Relaxed surfaces of Zr3Ni3C (Fd-3m)

Miller indices refer to the conventional cell with roughly a = 11.8 Å. A slab's termination, or an adsorbate's site, needn't be the most stable one. Unless it was free, the lattice is the bulk crystal's, which may come from another functional.

A (111) slab with Ni8Zr3 beyond the crystal's formula (C5Ni23Zr18), relaxed in r2SCAN:
46
Lattice="8.3163 0 0 -4.1582 7.2021 0 0 0 24.5271" pbc="T T F"
Zr 2.079 1.378 7.758
Ni -0.798 1.94 7.82
Ni 4.956 1.94 7.82
Zr 0.154 4.712 7.758
Zr 4.004 4.712 7.758
Ni 2.079 6.923 7.82
Ni -2.079 6.002 8.435
C 2.079 3.601 8.551
Ni -2.079 3.604 8.906
Ni -4.156 7.201 8.906
Ni -0.002 7.201 8.906
Ni 6.237 1.2 9.756
Zr 0.466 2.67 10.034
Zr 3.692 2.67 10.034
Zr 2.079 5.464 10.034
Ni 2.079 0.33 10.276
Ni -0.754 5.237 10.276
Ni 4.912 5.237 10.276
Zr 4.577 0.242 11.749
Zr 7.897 0.242 11.749
Zr 6.237 3.117 11.749
C 0 2.401 12.264
C 4.158 2.401 12.264
Ni -2.079 6.002 12.264
C 2.079 6.002 12.264
Zr 2.079 1.684 12.778
Zr 0.419 4.559 12.778
Zr 3.739 4.559 12.778
Ni -2.079 4.471 14.251
Ni -3.405 6.767 14.251
Ni -0.754 6.767 14.251
Zr -0.466 2.132 14.493
Zr 4.624 2.132 14.493
Zr 2.079 6.54 14.493
Ni 2.079 3.601 14.771
Ni 2.079 1.198 15.621
Ni -0.002 4.803 15.621
Ni 4.16 4.803 15.621
C 6.237 1.2 15.976
Ni -2.079 6.002 16.093
Ni 0.798 2.861 16.708
Ni 3.36 2.861 16.708
Ni 2.079 5.081 16.708
Zr 4.312 0.089 16.769
Zr 8.162 0.089 16.769
Zr 6.237 3.423 16.769

A (111) slab with Ni14Zr6 beyond the crystal's formula (C10Ni44Zr36), relaxed in r2SCAN:
90
Lattice="8.3163 0 0 0 14.4043 0 0 0 24.5271" pbc="T T F"
Zr 6.221 1.364 7.757
Ni 0.8 1.939 7.812
Ni 3.352 1.928 7.809
Zr 4.323 4.703 7.757
Zr 8.155 4.691 7.751
Zr 2.222 8.535 7.795
Zr 3.967 11.91 7.762
Zr 0.166 12.076 7.793
Ni 2.057 14.119 7.836
Ni 6.253 6.764 7.873
Ni 4.826 9.211 7.896
Ni 2.067 5.99 8.432
Ni 6.209 13.191 8.443
C 1.979 10.781 8.519
C 6.233 3.56 8.558
Ni 8.294 0.032 8.923
Ni 2.083 3.596 8.905
Ni 4.175 7.17 8.922
Ni 0.024 7.253 8.921
Ni 6.282 10.795 8.933
Ni 4.146 14.4 8.916
Ni 6.274 8.418 9.67
Ni 2.075 1.201 9.761
Zr 4.615 2.657 10.034
Zr 7.853 2.665 10.036
Zr 6.251 5.427 10.04
Zr 0.435 9.863 10
Zr 3.658 9.915 10.064
Zr 2.086 12.656 10.061
Ni 6.222 0.327 10.286
Ni 0.754 5.233 10.275
Ni 3.402 5.22 10.274
Ni 2.084 7.523 10.279
Ni 4.906 12.438 10.294
Ni 7.55 12.453 10.29
Zr 0.416 0.236 11.748
Zr 4.577 7.448 11.695
Zr 7.896 7.453 11.735
Zr 6.238 10.321 11.741
Zr 3.741 0.234 11.758
Zr 2.078 3.115 11.753
C 0 2.401 12.264
C 4.158 2.401 12.264
Ni 2.086 6 12.255
C 6.237 6.009 12.255
C 0 9.603 12.264
C 4.158 9.603 12.264
C 2.079 13.196 12.273
Ni 6.231 13.206 12.272
Zr 6.238 1.686 12.774
Zr 4.575 4.567 12.77
Zr 7.901 4.565 12.779
Zr 2.078 8.885 12.786
Zr 0.421 11.753 12.792
Zr 3.739 11.758 12.832
Ni 2.094 4.475 14.241
Ni 0.766 6.752 14.237
Ni 3.41 6.768 14.234
Ni 6.233 11.683 14.248
Ni 4.914 13.986 14.253
Ni 7.562 13.973 14.252
Zr 0.463 2.136 14.491
Zr 3.702 2.144 14.493
Zr 6.231 6.55 14.467
Zr 4.658 9.291 14.463
Zr 7.881 9.342 14.527
Zr 2.066 13.779 14.487
Ni 6.241 3.6 14.766
Ni 2.042 10.788 14.857
Ni 6.233 1.206 15.622
Ni 0.022 4.77 15.604
Ni 4.171 4.806 15.611
Ni 2.035 8.41 15.594
Ni 4.141 12.036 15.605
Ni 8.292 11.952 15.606
C 2.083 1.241 15.969
C 6.337 8.425 16.008
Ni 2.107 6.015 16.084
Ni 6.249 13.216 16.095
Ni 3.491 9.994 16.632
Ni 4.964 2.874 16.718
Ni 7.516 2.862 16.715
Ni 6.259 5.086 16.691
Zr 8.15 7.129 16.734
Zr 6.095 10.671 16.732
Ni 2.063 12.442 16.655
Zr 0.161 0.111 16.776
Zr 3.994 0.098 16.77
Zr 2.095 3.437 16.77
Zr 4.349 7.296 16.765

A (111) slab with Ni12Zr6 beyond the crystal's formula (C10Ni42Zr36), relaxed in r2SCAN:
88
Lattice="8.3163 0 0 0 14.4043 0 0 0 24.5271" pbc="T T F"
Zr 2.099 1.391 7.762
Ni 4.952 1.932 7.834
Ni 7.524 1.948 7.836
Zr 0.017 4.566 7.778
Zr 4.122 4.605 7.78
Zr 6.094 8.561 7.794
Zr 4.38 11.923 7.768
Zr 8.147 12.092 7.789
Ni 6.259 14.126 7.845
Ni 3.571 9.268 7.962
Ni 6.245 6.021 8.426
Ni 2.114 13.204 8.449
C 2.082 3.663 8.5
C 6.364 10.809 8.517
Ni 0.026 0.033 8.93
Ni 6.225 3.576 8.935
Ni 4.074 7.129 8.902
Ni 2.034 10.811 8.938
Ni 4.172 14.4 8.932
Ni 8.315 7.209 8.987
Ni 2.055 8.407 9.647
Ni 6.242 1.191 9.779
Zr 2.06 5.473 9.974
Zr 7.885 9.877 10.003
Zr 0.496 2.654 10.056
Zr 3.673 2.653 10.054
Zr 4.691 9.943 10.081
Zr 6.244 12.672 10.084
Ni 2.095 0.329 10.301
Ni 4.915 5.231 10.278
Ni 7.549 5.232 10.281
Ni 6.219 7.53 10.276
Ni 3.423 12.445 10.3
Ni 0.769 12.464 10.293
Zr 6.237 3.129 11.73
Zr 0.413 7.454 11.714
Zr 3.738 7.452 11.657
Zr 2.081 10.32 11.718
Zr 4.584 0.231 11.786
Zr 7.898 0.235 11.777
C 2.076 6.01 12.217
C 0 2.401 12.264
C 4.158 2.401 12.264
Ni 6.223 6.009 12.257
C 0 9.603 12.264
C 4.158 9.603 12.264
Ni 2.093 13.197 12.27
C 6.24 13.196 12.31
Zr 0.419 4.566 12.75
Zr 3.733 4.57 12.741
Zr 2.079 1.673 12.797
Zr 6.236 8.886 12.809
Zr 7.903 11.752 12.813
Zr 4.578 11.754 12.87
Ni 6.221 4.472 14.226
Ni 7.548 6.741 14.234
Ni 4.893 6.761 14.227
Ni 0.767 13.973 14.246
Ni 3.402 13.975 14.249
Ni 2.097 11.676 14.251
Zr 2.072 6.533 14.443
Zr 3.625 9.263 14.446
Zr 4.643 2.149 14.473
Zr 7.821 2.148 14.471
Zr 0.431 9.329 14.524
Zr 6.257 13.733 14.553
Ni 2.074 3.611 14.748
Ni 6.261 10.799 14.88
Ni 0.001 11.997 15.54
Ni 2.091 1.226 15.592
Ni 4.144 4.805 15.595
Ni 8.29 4.769 15.597
Ni 6.283 8.395 15.589
Ni 4.243 12.077 15.625
C 6.235 1.139 16.027
C 1.952 8.396 16.01
Ni 6.202 6.002 16.078
Ni 2.071 13.185 16.101
Ni 4.746 9.937 16.565
Zr 4.194 0.197 16.747
Zr 8.299 0.235 16.749
Ni 0.792 2.853 16.691
Ni 3.365 2.87 16.693
Ni 2.057 5.08 16.682
Zr 0.169 7.114 16.739
Zr 2.222 10.645 16.733
Zr 6.217 3.411 16.765
Zr 3.937 7.283 16.759

A (111) slab with Ni22Zr12 beyond the crystal's formula (C8Ni46Zr36), relaxed in r2SCAN:
90
Lattice="8.3163 0 0 0 14.4043 0 0 0 24.5271" pbc="T T F"
Zr 6.237 1.11 7.75
Ni 0.735 1.963 7.825
Ni 3.424 1.963 7.825
Zr 0.032 4.852 7.753
Zr 4.126 4.852 7.753
Ni 6.237 6.877 7.83
Zr 2.079 8.626 7.755
Ni 4.96 9.153 7.817
Ni 7.514 9.153 7.817
Zr 0.163 11.889 7.76
Zr 3.995 11.889 7.76
Ni 2.079 14.096 7.818
Ni 2.079 6.068 8.439
Ni 6.237 13.136 8.44
C 2.079 10.788 8.578
Ni 2.079 3.618 8.894
Ni 4.162 7.243 8.924
Ni 8.313 7.243 8.924
Ni 6.237 10.778 8.929
Ni 0.006 14.367 8.906
Ni 4.152 14.367 8.906
Ni 2.079 1.21 9.712
Ni 6.237 8.399 9.757
Zr 4.606 2.653 9.991
Zr 7.868 2.653 9.991
Zr 6.237 5.505 10.025
Zr 2.079 12.654 10.039
Zr 0.468 9.875 10.068
Zr 3.69 9.875 10.068
Ni 6.237 0.312 10.261
Ni 0.739 5.248 10.27
Ni 3.419 5.248 10.27
Ni 2.079 7.555 10.305
Ni 4.908 12.418 10.295
Ni 7.566 12.418 10.295
Zr 0.419 0.239 11.732
Zr 3.739 0.239 11.732
Zr 2.079 3.121 11.718
Zr 4.573 7.446 11.756
Zr 7.901 7.446 11.756
Zr 6.237 10.322 11.765
C 4.169 2.405 12.218
C 8.306 2.405 12.218
Ni 2.079 6.002 12.264
C 6.237 6.002 12.264
C 4.169 9.599 12.309
C 8.306 9.599 12.309
C 2.079 13.204 12.264
Ni 6.237 13.204 12.264
Zr 6.237 1.682 12.762
Zr 4.573 4.558 12.771
Zr 7.901 4.558 12.771
Zr 2.079 8.883 12.809
Zr 0.419 11.764 12.795
Zr 3.739 11.764 12.795
Ni 2.079 4.448 14.222
Ni 4.908 13.99 14.232
Ni 7.566 13.99 14.232
Ni 0.739 6.756 14.257
Ni 3.419 6.756 14.257
Ni 6.237 11.691 14.266
Zr 0.468 2.129 14.459
Zr 3.69 2.129 14.459
Zr 6.237 6.498 14.503
Zr 4.606 9.35 14.536
Zr 7.868 9.35 14.536
Zr 2.079 13.754 14.488
Ni 6.237 3.604 14.77
Ni 2.079 10.793 14.815
Ni 6.237 1.226 15.598
Ni 4.162 4.76 15.603
Ni 8.313 4.76 15.603
Ni 2.079 8.385 15.633
Ni 0.006 12.04 15.622
Ni 4.152 12.04 15.622
C 2.079 1.215 15.949
Ni 2.079 5.935 16.088
Ni 6.237 13.272 16.087
Ni 4.96 2.851 16.71
Ni 7.514 2.851 16.71
Ni 6.237 5.126 16.697
Ni 0.735 10.041 16.702
Ni 3.424 10.041 16.702
Ni 2.079 12.311 16.709
Zr 0.163 0.115 16.767
Zr 3.995 0.115 16.767
Zr 2.079 3.378 16.772
Zr 0.032 7.152 16.774
Zr 4.126 7.152 16.774
Zr 6.237 10.894 16.777

A (111) slab with Ni20Zr12 beyond the crystal's formula (C8Ni44Zr36), relaxed in r2SCAN:
88
Lattice="8.3163 0 0 0 14.4043 0 0 0 24.5271" pbc="T T F"
Ni 1.284 1.661 7.828
Ni 7.033 1.661 7.828
Zr 4.158 2.175 7.752
Ni 0 3.939 7.839
Zr 2.09 5.972 7.772
Zr 6.227 5.972 7.772
Zr 0 9.613 7.755
Zr 2.115 13.421 7.777
Zr 6.201 13.421 7.777
Ni 2.65 8.73 7.878
Ni 5.666 8.73 7.878
Ni 0 12.023 8.423
Ni 4.158 4.746 8.458
C 4.158 14.335 8.504
Ni 0 0.037 8.937
Ni 2.075 3.575 8.937
Ni 6.241 3.575 8.937
Ni 4.158 7.177 8.908
Ni 2.13 10.859 8.9
Ni 6.186 10.859 8.9
Ni 4.158 9.61 9.603
Ni 0 2.422 9.76
Zr 1.607 8.118 10.041
Zr 6.71 8.118 10.041
Zr 4.158 12.517 9.973
Zr 2.574 0.946 10.057
Zr 5.743 0.946 10.057
Zr 0 5.286 10.063
Ni 4.158 3.261 10.313
Ni 2.812 5.557 10.295
Ni 5.504 5.557 10.295
Ni 0 10.477 10.259
Ni 1.318 12.774 10.279
Ni 6.999 12.774 10.279
Zr 0 0.482 11.723
Zr 4.158 7.672 11.7
Zr 2.494 10.554 11.683
Zr 5.823 10.554 11.683
Zr 1.659 3.368 11.786
Zr 6.657 3.368 11.786
C 4.158 11.982 12.228
C 2.079 1.2 12.264
C 6.237 1.2 12.264
C 0 4.823 12.299
Ni 4.158 4.797 12.275
C 2.079 8.402 12.264
C 6.237 8.402 12.264
Ni 0 12.008 12.252
Zr 2.499 13.437 12.742
Zr 5.817 13.437 12.742
Zr 4.158 1.919 12.804
Zr 1.664 6.251 12.844
Zr 6.652 6.251 12.844
Zr 0 9.133 12.827
Ni 2.84 4.031 14.248
Ni 5.476 4.031 14.248
Ni 1.346 11.248 14.232
Ni 6.97 11.248 14.232
Ni 0 13.544 14.215
Ni 4.158 6.328 14.268
Zr 1.584 1.455 14.47
Zr 6.732 1.455 14.47
Zr 2.552 8.687 14.486
Zr 5.765 8.687 14.486
Zr 4.158 11.519 14.465
Zr 0 4.288 14.554
Ni 4.158 14.383 14.767
Ni 0 7.195 14.924
Ni 4.158 2.364 15.59
Ni 2.028 5.946 15.627
Ni 6.289 5.946 15.627
Ni 0 9.628 15.619
Ni 2.083 13.23 15.591
Ni 6.234 13.23 15.591
C 0 2.47 16.023
Ni 4.158 4.782 16.104
Ni 0 12.059 16.069
Ni 1.508 8.075 16.649
Ni 6.808 8.075 16.649
Ni 2.874 0.74 16.699
Ni 5.442 0.74 16.699
Ni 4.158 12.866 16.688
Zr 0 0.226 16.775
Zr 2.043 3.384 16.75
Zr 6.273 3.384 16.75
Zr 4.158 7.192 16.772
Zr 2.069 10.833 16.755
Zr 6.248 10.833 16.755

A (111) slab with Zr3 beyond the crystal's formula (C7Ni21Zr24), relaxed in r2SCAN:
52
Lattice="8.3163 0 0 -4.1582 7.2021 0 0 0 27.1601" pbc="T T F"
Ni 6.237 1.2 7.849
Zr 0.487 2.682 8.026
Zr 3.671 2.682 8.026
Zr 2.079 5.439 8.026
Ni 2.079 0.355 8.378
Ni -0.732 5.224 8.378
Ni 4.891 5.224 8.378
Zr 4.585 0.246 9.677
Zr 7.89 0.246 9.677
Zr 6.237 3.108 9.677
C 0.036 2.422 10.157
C 4.122 2.422 10.157
Ni -2.079 6.002 10.246
C 2.079 5.96 10.157
Zr 2.079 1.66 10.734
Zr 0.398 4.571 10.734
Zr 3.76 4.571 10.734
Ni -2.079 4.521 12.227
Ni -3.361 6.742 12.227
Ni -0.797 6.742 12.227
Zr -0.42 2.158 12.387
Zr 4.578 2.158 12.387
Zr 2.079 6.487 12.387
Ni 2.079 3.601 12.861
Ni 2.079 1.2 13.58
C 6.237 1.2 13.58
Ni 0 4.801 13.58
Ni 4.158 4.801 13.58
Ni -2.079 6.002 14.3
Zr 4.578 0.243 14.773
Zr 7.896 0.243 14.773
Zr 6.237 3.116 14.773
Ni 0.797 2.861 14.933
Ni 3.361 2.861 14.933
Ni 2.079 5.082 14.933
Zr 2.079 0.74 16.426
Zr -0.398 5.031 16.426
Zr 4.557 5.031 16.426
Ni 2.079 3.601 16.915
C -2.079 3.643 17.003
C -4.122 7.181 17.003
C -0.036 7.181 17.003
Zr -0.427 2.154 17.483
Zr 4.585 2.154 17.483
Zr 2.079 6.494 17.483
Ni 2.079 2.046 18.783
Ni 0.732 4.379 18.783
Ni 3.426 4.379 18.783
Zr -2.079 4.163 19.134
Zr -3.671 6.921 19.134
Zr -0.487 6.921 19.134
Ni 6.237 1.2 19.311

A (111) slab with CNiZr9 beyond the crystal's formula (C14Ni40Zr48), relaxed in r2SCAN:
102
Lattice="8.3163 0 0 0 14.4043 0 0 0 27.1601" pbc="T T F"
Ni 2.079 1.203 7.851
Zr 4.645 2.666 8.024
Zr 7.829 2.666 8.024
Zr 6.237 5.396 8.04
Zr 0.521 9.921 8.042
Zr 3.637 9.921 8.042
Zr 2.079 12.643 8.024
Ni 6.237 0.346 8.378
Ni 0.72 5.251 8.367
Ni 3.438 5.251 8.367
Ni 2.079 7.562 8.364
Ni 4.906 12.402 8.372
Ni 7.569 12.402 8.372
Zr 0.428 0.244 9.678
Zr 3.73 0.244 9.678
Zr 2.079 3.11 9.671
Zr 4.554 7.433 9.694
Zr 7.921 7.433 9.694
Zr 6.237 10.341 9.703
C 6.237 5.967 10.132
C 0.025 9.618 10.14
C 4.133 9.618 10.14
C 4.197 2.423 10.156
C 8.277 2.423 10.156
Ni 2.079 6.007 10.244
C 2.079 13.165 10.164
Ni 6.237 13.2 10.25
Zr 6.237 1.653 10.736
Zr 4.558 4.571 10.735
Zr 7.916 4.571 10.735
Zr 2.079 8.878 10.74
Zr 0.404 11.77 10.74
Zr 3.754 11.77 10.74
Ni 2.079 4.521 12.231
Ni 0.791 6.747 12.219
Ni 3.367 6.747 12.219
Ni 6.237 11.714 12.221
Ni 4.954 13.943 12.233
Ni 7.521 13.943 12.233
Zr 0.422 2.158 12.384
Zr 3.737 2.158 12.384
Zr 6.237 6.495 12.373
Zr 4.582 9.358 12.38
Zr 7.892 9.358 12.38
Zr 2.079 13.687 12.39
Ni 6.237 3.603 12.863
Ni 2.079 10.802 12.869
C 2.079 1.2 13.58
Ni 6.237 1.2 13.58
Ni 4.161 4.806 13.579
Ni 8.314 4.806 13.579
Ni 2.079 8.402 13.58
C 6.237 8.402 13.58
Ni 4.161 11.999 13.582
Ni 8.314 11.999 13.582
Ni 2.079 6.003 14.291
Ni 6.237 13.202 14.297
Zr 0.422 0.243 14.776
Zr 3.737 0.243 14.776
Zr 2.079 3.118 14.77
Zr 4.582 7.447 14.78
Zr 7.892 7.447 14.78
Zr 6.237 10.31 14.787
Ni 4.954 2.862 14.927
Ni 7.521 2.862 14.927
Ni 6.237 5.091 14.939
Ni 0.791 10.058 14.941
Ni 3.367 10.058 14.941
Ni 2.079 12.284 14.929
Zr 6.237 0.747 16.424
Zr 0.404 5.035 16.42
Zr 3.754 5.035 16.42
Zr 2.079 7.927 16.42
Zr 4.558 12.234 16.425
Zr 7.916 12.234 16.425
Ni 6.237 3.605 16.91
Ni 2.079 10.798 16.916
C 2.079 3.64 16.996
C 0.025 7.187 17.02
C 4.133 7.187 17.02
C 6.237 10.838 17.028
C 4.197 14.382 17.004
C 8.277 14.382 17.004
Zr 0.428 2.157 17.482
Zr 3.73 2.157 17.482
Zr 6.237 6.464 17.457
Zr 4.554 9.372 17.466
Zr 7.921 9.372 17.466
Zr 2.079 13.695 17.489
Ni 6.237 2.054 18.782
Ni 4.906 4.403 18.788
Ni 7.569 4.403 18.788
Ni 2.079 9.243 18.796
Ni 0.72 11.554 18.793
Ni 3.438 11.554 18.793
Zr 2.079 4.162 19.136
Zr 0.521 6.884 19.118
Zr 3.637 6.884 19.118
Zr 6.237 11.409 19.12
Zr 4.645 14.139 19.136
Zr 7.829 14.139 19.136
Ni 2.079 1.198 19.309

A (111) slab with CNiZr6 beyond the crystal's formula (C7Ni19Zr24), relaxed in r2SCAN:
50
Lattice="8.3163 0 0 -4.1582 7.2021 0 0 0 26.2169" pbc="T T F"
Zr 0.523 2.702 7.572
Zr 3.636 2.702 7.572
Zr 2.079 5.398 7.572
Ni 2.079 0.354 7.892
Ni -0.733 5.225 7.892
Ni 4.891 5.225 7.892
Zr 4.556 0.23 9.227
Zr 7.918 0.23 9.227
Zr 6.237 3.142 9.227
C 0.026 2.416 9.672
C 4.132 2.416 9.672
C 2.079 5.971 9.672
Ni -2.079 6.002 9.773
Zr 2.079 1.669 10.271
Zr 0.406 4.567 10.271
Zr 3.752 4.567 10.271
Ni -2.079 4.514 11.75
Ni -3.368 6.746 11.75
Ni -0.79 6.746 11.75
Zr -0.424 2.156 11.907
Zr 4.582 2.156 11.907
Zr 2.079 6.492 11.907
Ni 2.079 3.601 12.401
Ni 2.079 1.2 13.108
C 6.237 1.2 13.108
Ni 0 4.801 13.108
Ni 4.158 4.801 13.108
Ni -2.079 6.002 13.816
Zr 4.582 0.245 14.31
Zr 7.892 0.245 14.31
Zr 6.237 3.111 14.31
Ni 0.79 2.857 14.466
Ni 3.368 2.857 14.466
Ni 2.079 5.089 14.466
Zr 2.079 0.732 15.946
Zr -0.406 5.036 15.946
Zr 4.564 5.036 15.946
Ni 2.079 3.601 16.444
C -2.079 3.631 16.545
C -4.132 7.187 16.545
C -0.026 7.187 16.545
Zr -0.398 2.171 16.99
Zr 4.556 2.171 16.99
Zr 2.079 6.461 16.99
Ni 2.079 2.047 18.325
Ni 0.733 4.378 18.325
Ni 3.425 4.378 18.325
Zr -2.079 4.205 18.645
Zr -3.636 6.9 18.645
Zr -0.523 6.9 18.645

A (111) slab with Ni14Zr9 beyond the crystal's formula (C7Ni35Zr30), relaxed in r2SCAN:
72
Lattice="8.3163 0 0 -4.1582 7.2021 0 0 0 31.3173" pbc="T T F"
Zr 2.079 1.19 7.753
Ni -0.716 1.988 7.828
Ni 4.874 1.988 7.828
Zr -0.009 4.806 7.753
Zr 4.167 4.806 7.753
Ni 2.079 6.828 7.828
Ni -2.079 6.002 8.447
Ni 4.164 0.003 8.921
Ni 8.311 0.003 8.921
Ni 6.237 3.595 8.921
Ni 6.237 1.2 9.701
Zr 0.448 2.659 10.025
Zr 3.71 2.659 10.025
Zr 2.079 5.484 10.025
Ni 2.079 0.353 10.285
Ni -0.734 5.225 10.285
Ni 4.892 5.225 10.285
Zr 4.571 0.238 11.741
Zr 7.904 0.238 11.741
Zr 6.237 3.125 11.741
C 0.008 2.405 12.248
C 4.151 2.405 12.248
C 2.079 5.993 12.248
Ni -2.079 6.002 12.286
Zr 2.079 1.682 12.786
Zr 0.417 4.561 12.786
Zr 3.741 4.561 12.786
Ni -2.079 4.531 14.293
Ni -3.352 6.737 14.293
Ni -0.806 6.737 14.293
Zr -0.416 2.161 14.466
Zr 4.574 2.161 14.466
Zr 2.079 6.482 14.466
Ni 2.079 3.601 14.945
Ni 2.079 1.2 15.659
C 6.237 1.2 15.659
Ni 0 4.801 15.659
Ni 4.158 4.801 15.659
Ni -2.079 6.002 16.372
Zr 4.574 0.24 16.851
Zr 7.9 0.24 16.851
Zr 6.237 3.121 16.851
Ni 0.806 2.866 17.024
Ni 3.352 2.866 17.024
Ni 2.079 5.071 17.024
Zr 2.079 0.719 18.532
Zr -0.417 5.042 18.532
Zr 4.575 5.042 18.532
Ni 2.079 3.601 19.032
C -2.079 3.61 19.069
C -4.151 7.198 19.069
C -0.008 7.198 19.069
Zr -0.413 2.163 19.576
Zr 4.571 2.163 19.576
Zr 2.079 6.478 19.576
Ni 2.079 2.048 21.032
Ni 0.734 4.378 21.032
Ni 3.424 4.378 21.032
Zr -2.079 4.119 21.292
Zr -3.71 6.943 21.292
Zr -0.448 6.943 21.292
Ni 6.237 1.2 21.617
Ni -0.005 2.398 22.396
Ni 4.164 2.398 22.396
Ni 2.079 6.008 22.396
Ni 2.079 3.601 22.871
Ni 4.874 0.413 23.489
Ni 7.601 0.413 23.489
Ni 6.237 2.775 23.489
Zr 2.079 1.21 23.565
Zr 0.009 4.796 23.565
Zr 4.149 4.796 23.565

A (111) slab with Ni8Zr9 beyond the crystal's formula (C5Ni23Zr24), relaxed in r2SCAN:
52
Lattice="8.3163 0 0 -4.1582 7.2021 0 0 0 27.5489" pbc="T T F"
Zr -2.079 3.634 7.782
Zr -4.129 7.185 7.782
Zr -0.029 7.185 7.782
Ni -0.805 1.936 9.084
Ni 4.963 1.936 9.084
Ni 2.079 6.931 9.084
Ni -2.079 6.002 9.171
Zr 2.079 1.634 9.271
Zr 0.376 4.584 9.271
Zr 3.782 4.584 9.271
C 2.079 3.601 10.252
Ni -2.079 3.706 10.372
Ni -4.067 7.149 10.372
Ni -0.091 7.149 10.372
Ni 6.237 1.2 11.147
Zr 0.404 2.634 11.56
Zr 3.755 2.634 11.56
Zr 2.079 5.536 11.56
Ni 2.079 0.255 11.741
Ni -0.819 5.274 11.741
Ni 4.977 5.274 11.741
Zr 4.58 0.243 13.276
Zr 7.895 0.243 13.276
Zr 6.237 3.114 13.276
C 0 2.401 13.774
C 4.158 2.401 13.774
Ni -2.079 6.002 13.774
C 2.079 6.002 13.774
Zr 2.079 1.687 14.273
Zr 0.421 4.558 14.273
Zr 3.737 4.558 14.273
Ni -2.079 4.546 15.808
Ni -3.339 6.729 15.808
Ni -0.819 6.729 15.808
Zr -0.404 2.168 15.988
Zr 4.562 2.168 15.988
Zr 2.079 6.468 15.988
Ni 2.079 3.601 16.402
Ni 2.079 1.095 17.177
Ni -0.091 4.854 17.177
Ni 4.249 4.854 17.177
C 6.237 1.2 17.297
Zr 4.534 0.217 18.278
Zr 7.941 0.217 18.278
Zr 6.237 3.167 18.278
Ni -2.079 6.002 18.378
Ni 0.805 2.865 18.465
Ni 3.354 2.865 18.465
Ni 2.079 5.073 18.465
Zr 2.079 1.167 19.767
Zr -0.029 4.818 19.767
Zr 4.187 4.818 19.767
